Relaxed structures: amorphous Fe55B20Co13Al12

A learned potential made each cell by melting and quenching, and DFT then relaxed it at 0 K.

A cell of the glass, with its volume free (Al12B19Co13Fe54), relaxed in r2SCAN:
98
Lattice="10.1765 0 0 0 10.1765 0 0 0 10.1765" pbc="T T T"
Al 2.534 5.417 0.231
Al 2.469 9.067 0.206
B 8.754 1.722 0.363
Fe 0.855 7.239 0.753
Co 9.128 8.742 0.803
Al 6.318 7.874 0.873
Fe 4.728 9.961 0.854
Co 6.683 1.485 1.102
Fe 4.937 4.877 1.081
Fe 9.954 5.102 1.136
Co 2.538 1.185 1.23
Fe 7.264 5.523 1.328
Fe 0.377 2.219 1.534
Co 8.399 3.326 1.502
B 8.873 6.914 1.485
B 6.39 3.403 1.744
Fe 4.047 6.96 1.707
Fe 8.749 0.477 1.97
B 6.756 9.796 1.984
Fe 0.855 9.82 2.062
Fe 2.495 3.614 2.223
Co 4.629 2.545 2.372
B 5.49 0.681 2.692
Fe 1.581 5.896 2.778
Co 10.088 7.897 2.882
Fe 2.532 8.209 2.915
Fe 7.745 8.222 3.067
Co 3.375 0.25 3.228
Fe 5.253 8.806 3.154
B 6.403 2.112 3.251
Co 0.291 3.916 3.251
Co 6.005 6.476 3.335
Al 8.728 5.745 3.383
Fe 6.643 4.222 3.494
Al 1.383 1.554 3.615
Al 8.742 2.294 3.685
Fe 4.101 4.917 3.737
B 4.141 7.094 3.854
Fe 7.174 0.276 4.176
Fe 9.493 10.079 4.209
B 5.174 3.073 4.28
B 2.087 4.489 4.287
B 0.799 7.22 4.437
Fe 3.267 2.774 4.714
Fe 1.381 9.194 4.728
Fe 4.986 0.933 4.862
Co 2.564 6.62 4.957
Fe 0.376 5.359 5.169
Fe 9.066 7.843 5.171
Fe 8.521 4.133 5.308
Al 3.72 8.829 5.253
Fe 6.791 2.449 5.366
Co 7.242 6.236 5.378
B 0.576 0.991 5.54
Fe 1.002 3.081 5.715
Fe 6.322 8.555 5.682
Fe 5.428 4.537 5.77
B 8.281 9.735 5.879
Fe 2.55 0.793 5.959
Fe 4.615 6.65 6.112
Fe 8.909 1.658 6.158
Fe 3.006 4.62 6.251
Fe 0.824 7.276 6.604
Fe 0.097 9.615 6.674
B 2.675 2.532 6.892
Fe 6.841 0.602 7.029
Fe 4.582 0.006 7.073
B 1.103 5.165 7.109
Al 8.851 6.092 7.161
Fe 4.679 2.574 7.305
Al 7.081 3.964 7.349
Fe 9.684 3.807 7.421
Fe 8.058 8.408 7.442
B 4.417 8.11 7.593
Fe 0.769 1.551 7.741
Fe 2.332 9.069 7.651
Fe 6.338 6.582 7.777
B 8.907 0.219 7.872
Fe 2.67 6.464 7.915
Fe 2.072 3.75 8.354
Fe 4.603 4.872 8.499
Fe 8.304 2.055 8.582
Co 6.066 8.845 8.64
Co 3.009 1.051 8.718
Al 0.044 8.323 8.787
B 4.129 9.352 8.934
Fe 0.399 5.717 8.974
Fe 5.522 1.013 9.139
Fe 8.343 4.722 9.312
Fe 4.325 7.228 9.529
Fe 8.159 7.019 9.607
Fe 0.015 3.223 9.688
B 6.207 5.81 9.736
Fe 7.817 10.064 9.654
Fe 0.291 0.473 9.848
B 1.674 2.138 9.82
Al 6.376 3.368 9.763
Al 3.817 2.868 10.114

A cell of the glass, with its volume free (Al12B21Co13Fe56), relaxed in r2SCAN:
102
Lattice="10.2872 0 0 0 10.2872 0 0 0 10.2872" pbc="T T T"
Fe 4.94 1.04 0.046
B 0.573 5.756 0.099
B 3.017 1.778 0.188
Co 9.059 8.773 0.152
B 5.326 9.209 0.233
Fe 3.107 9.809 0.157
B 6.943 1.622 0.336
B 5.182 6.772 0.499
Fe 1.548 7.98 0.506
Fe 9.063 1.018 0.61
Fe 5.878 3.338 0.607
Fe 6.783 5.511 0.569
Co 1.122 1.618 0.767
Fe 9.98 4.115 1.149
B 8.064 7.249 1.127
Fe 3.604 3.323 1.374
Co 2.196 5.575 1.397
Fe 7.04 10.087 1.414
Co 7.987 2.741 1.727
Fe 10.085 6.888 1.663
Fe 3.635 7.532 1.682
Fe 6.241 7.731 1.901
Al 0.304 9.689 1.926
B 2.511 9.213 2.056
Fe 2.968 1.006 2.236
Co 4.727 9.673 2.153
Fe 5.612 1.643 2.307
Fe 4.924 5.498 2.307
Fe 8.155 5.614 2.451
Fe 1.541 3.133 2.693
B 8.598 0.099 2.795
Fe 8.444 8.305 2.897
Co 10.076 1.497 3.058
B 3.033 4.692 3.065
Fe 6.624 4.016 3.255
Fe 0.911 5.284 3.325
Fe 1.335 7.824 3.345
B 4.838 7.936 3.442
Co 4.054 3.029 3.572
Al 9.14 3.661 3.681
Co 7.564 1.513 3.787
Fe 6.565 9.41 3.894
Co 3.316 6.505 3.997
Fe 3.327 9.374 3.962
Fe 6.367 6.614 4.052
B 5.793 2.516 4.191
Al 9.376 6.546 4.369
Fe 2.574 1.686 4.542
Fe 4.948 0.758 4.622
B 0.752 2.658 4.592
Al 0.988 10.216 4.797
Al 4.897 4.762 5.006
B 1.317 6.326 5.002
Fe 8.865 9.736 4.964
Fe 2.383 4.293 5.086
B 7.157 0.615 5.512
Fe 7.547 4.951 5.51
Fe 5.049 8.22 5.513
Fe 9.266 1.891 5.577
Al 2.563 8.021 5.746
Fe 7.66 7.519 5.83
Al 0.127 4.318 5.943
Fe 6.627 2.604 5.973
Fe 0.116 8.131 6.018
B 6.014 6.326 6.269
B 7.178 9.373 6.326
Fe 3.215 0.126 6.506
Fe 4.091 2.421 6.54
Fe 1.258 2.132 6.609
Fe 5.678 0.303 6.959
Fe 1.48 6.221 6.974
Al 9.292 6.253 7.11
Fe 4.003 6.443 7.153
Fe 8.465 3.559 7.27
Co 5.417 4.464 7.313
Fe 0.229 10.249 7.269
Fe 8.174 0.879 7.358
Al 2.593 4.116 7.618
Fe 5.948 8.146 7.672
Fe 8.598 8.598 7.903
Fe 7.252 5.801 8.106
Al 2.22 8.693 8.232
B 4.408 1.099 8.261
Fe 6.34 2.349 8.44
Fe 2.314 1.237 8.6
Fe 0.097 4.652 8.611
Fe 10.089 2.067 8.762
B 4.819 9.712 8.818
Co 0.234 7.399 8.865
B 9.081 0.083 8.982
Co 4.101 2.972 9.107
B 5.523 6.247 9.061
B 5.947 4.416 9.203
Al 2.338 6.199 9.205
Fe 6.986 10.219 9.287
Fe 4.209 7.795 9.401
Al 8.173 3.661 9.72
Fe 0.645 10.002 9.656
Fe 6.85 7.817 9.819
Co 8.864 6.176 9.912
Fe 1.761 3.668 10.03
Fe 4.208 5.109 10.145

A cell of the glass, with its volume free (Al12B19Co13Fe54), relaxed in r2SCAN:
98
Lattice="10.1676 0 0 0 10.1676 0 0 0 10.1676" pbc="T T T"
B 2.654 5.771 0.064
Al 4.172 4.058 0.235
Co 6.778 4.695 0.178
Fe 4.675 6.503 0.181
Co 9.411 4.062 0.544
Al 1.403 9.103 0.452
Al 5.73 0.33 0.594
Al 8.081 1.98 0.558
Fe 3.353 1.659 0.67
B 2.778 7.23 0.966
Fe 9.541 7.694 1.011
Fe 6.517 7.646 1.135
Fe 0.627 2.227 1.178
Fe 3.799 9.17 1.205
Fe 0.834 5.625 1.304
Fe 5.678 2.66 1.422
Al 8.103 9.631 1.547
Al 8.197 5.833 1.951
Fe 3.168 5.427 2.11
Fe 5.6 4.925 2.313
Fe 2.496 3.124 2.367
Fe 7.737 3.557 2.457
Fe 4.418 7.375 2.557
Fe 2.073 0.485 2.687
Co 9.417 1.299 2.711
Fe 2.055 7.932 2.742
Al 4.433 1.194 2.943
Fe 6.931 1.204 2.919
Al 0.106 9.164 2.977
Fe 10.052 3.819 3.118
Fe 5.952 9.17 3.211
B 1.503 5.017 3.257
Fe 8.192 7.906 3.317
B 5.958 3.074 3.418
Fe 10.157 6.537 3.396
B 3.694 9.183 3.417
B 0.893 2.094 3.602
B 4.42 5.835 3.818
Fe 6.338 6.696 3.869
Fe 4.046 3.815 4.149
B 8.643 4.736 4.195
B 1.665 3.633 4.318
Fe 8.483 10.003 4.338
Fe 2.505 6.348 4.43
Fe 8.193 2.495 4.562
Fe 2.663 1.827 4.652
Fe 6.616 4.367 4.99
Fe 2.203 9.011 5.035
Fe 0.458 0.465 5.149
Co 5.513 2.092 5.082
Fe 4.552 7.802 5.126
Fe 4.243 0.084 5.242
Fe 0.481 5.248 5.321
Co 0.082 7.978 5.263
Fe 8.165 6.316 5.383
B 8.159 8.314 5.436
Al 6.682 10.114 5.736
Co 0.479 2.746 5.772
Co 4.38 5.514 5.822
B 8.773 1.077 5.922
B 6.205 6.355 5.976
B 3.897 2.213 6.296
Fe 2.519 3.904 6.324
Co 8.813 4.162 6.321
Al 7.15 2.465 6.827
Fe 2.02 6.735 6.787
Fe 2.226 1.01 6.912
B 5.338 9 6.981
Fe 9.003 9.444 7.031
Fe 5.064 3.781 7.103
Co 6.998 7.872 7.054
Co 3.402 8.877 7.117
Fe 9.508 6.902 7.277
Fe 5.084 0.959 7.439
Fe 7.054 5.256 7.567
Fe 4.862 6.882 7.629
Fe 9.722 1.573 7.66
Fe 1.085 9.107 7.828
B 1.339 2.765 7.9
Fe 0.353 4.63 7.929
Fe 3.239 5.217 8.319
Fe 3.39 2.543 8.444
Al 7.269 0.447 8.517
Fe 8.358 3.51 8.684
B 5.418 5.152 8.834
Co 5.451 8.707 9.04
Al 3.496 0 9.059
Fe 5.994 2.682 9.119
Co 3.026 7.724 9.123
B 9.809 8.106 9.08
Co 1.004 6.628 9.227
B 6.489 6.65 9.189
Fe 1.412 1.214 9.322
B 0.069 2.801 9.291
Fe 7.823 8.376 9.293
Fe 8.666 6.138 9.514
Fe 9.545 10.157 9.627
Fe 1.779 3.885 9.869

A cell of the glass, with its volume free (Al12B21Co13Fe56), relaxed in r2SCAN:
102
Lattice="10.2785 0 0 0 10.2785 0 0 0 10.2785" pbc="T T T"
Fe 5.187 4.77 0.081
B 6.802 6.102 0.128
Fe 0.636 7.041 0.077
Al 9.04 9.25 0.208
Al 9.825 4.72 0.349
Co 4.626 7.156 0.301
B 2.62 7.833 0.258
Fe 2.812 5.508 0.409
Al 8.742 2.092 0.558
Fe 4.57 1.19 0.742
B 2.529 1.556 0.682
B 5.105 9.33 0.868
Co 0.656 0.775 0.973
Fe 8.609 6.793 1.029
Co 2.938 9.697 1.305
Co 3.233 3.331 1.401
Fe 7.338 4.297 1.373
B 5.285 3.277 1.546
Co 6.741 1.871 1.916
Fe 6.946 9.681 1.853
Fe 0.643 8.806 1.963
B 0.213 6.728 2.094
Fe 6.53 6.608 2.223
Co 2.428 7.166 2.169
Co 1.334 5.013 2.264
Fe 0.459 2.773 2.359
Fe 4.297 5.122 2.541
Fe 4.549 8.019 2.583
Fe 9.033 0.417 2.721
Fe 2.579 1.317 2.772
Fe 9.146 5.231 2.909
Fe 8.875 8.052 2.93
Fe 4.768 0.018 2.961
B 0.812 0.418 2.964
Fe 4.743 2.412 3.363
Co 2.461 9.274 3.633
Al 8.601 2.785 3.681
Fe 2.51 3.508 3.657
Al 6.602 4.486 3.71
Al 6.618 8.659 4.039
Al 6.693 0.945 4.084
Fe 0.896 7.101 4.058
B 3.179 7.579 4.309
Fe 0.108 9.512 4.441
Fe 2.744 5.665 4.492
Fe 5.151 6.586 4.467
Co 7.612 6.609 4.5
B 3.527 0.58 4.593
Co 0.407 1.715 4.58
Fe 0.461 4.226 4.714
B 9.546 6.178 4.699
B 9.151 7.932 4.937
B 1.877 0.213 5.106
Al 4.479 4.065 5.152
Fe 4.469 8.933 5.329
Fe 8.498 4.642 5.494
Fe 2.467 2.199 5.576
Al 8.656 0.508 5.662
Fe 6.924 2.776 5.713
Fe 4.871 1.663 5.858
Fe 1.898 8.396 5.986
Fe 6.292 5.261 6.154
B 9.702 8.876 6.288
Al 1.344 5.971 6.498
Al 6.972 7.657 6.501
Fe 6.373 10.217 6.486
Fe 9.501 2.645 6.569
Fe 9.364 6.841 6.596
Fe 4.102 6.5 6.716
Co 3.279 0.174 6.788
Fe 0.683 0.33 6.818
Fe 3.038 4.298 7.05
B 7.613 3.914 7.236
B 3.567 8.5 7.272
B 7.82 5.668 7.403
B 3.414 2.219 7.459
Co 1.276 2.733 7.757
Fe 5.366 3.616 7.808
Fe 9.658 4.707 7.797
Fe 8.265 9.453 7.935
Al 7.534 1.773 8.011
Fe 5.471 8.632 7.998
B 2.115 9.273 7.96
Fe 0.2 8.407 8.091
Fe 4.98 1.139 8.365
B 0.27 6.453 8.405
Fe 5.922 6.219 8.457
Fe 2.517 7.169 8.545
B 3.879 5.328 8.724
Fe 9.903 0.927 8.867
B 9.657 3.004 8.871
Fe 1.556 4.9 8.859
Fe 2.39 0.98 8.98
Fe 8.496 6.867 8.953
Fe 7.624 4.449 9.243
Co 3.482 3.191 9.293
Fe 3.861 9.338 9.388
Fe 6.7 0.203 9.811
Fe 1.308 9.304 9.847
Fe 6.199 2.633 10.002
Fe 6.7 8.157 10.064
Fe 1.089 2.89 10.195
